Relaxed structures: bilayer NiI2

The layers stand free in vacuum.

One layer alone (2 I and 1 Ni atoms), relaxed in r2SCAN+rVV10:
3
Lattice="3.9282 0 0 -1.9641 3.4019 0 0 0 25.92" pbc="T T F"
I 0 0 14.754
Ni 1.964 1.134 16.288
I 0 2.268 17.82
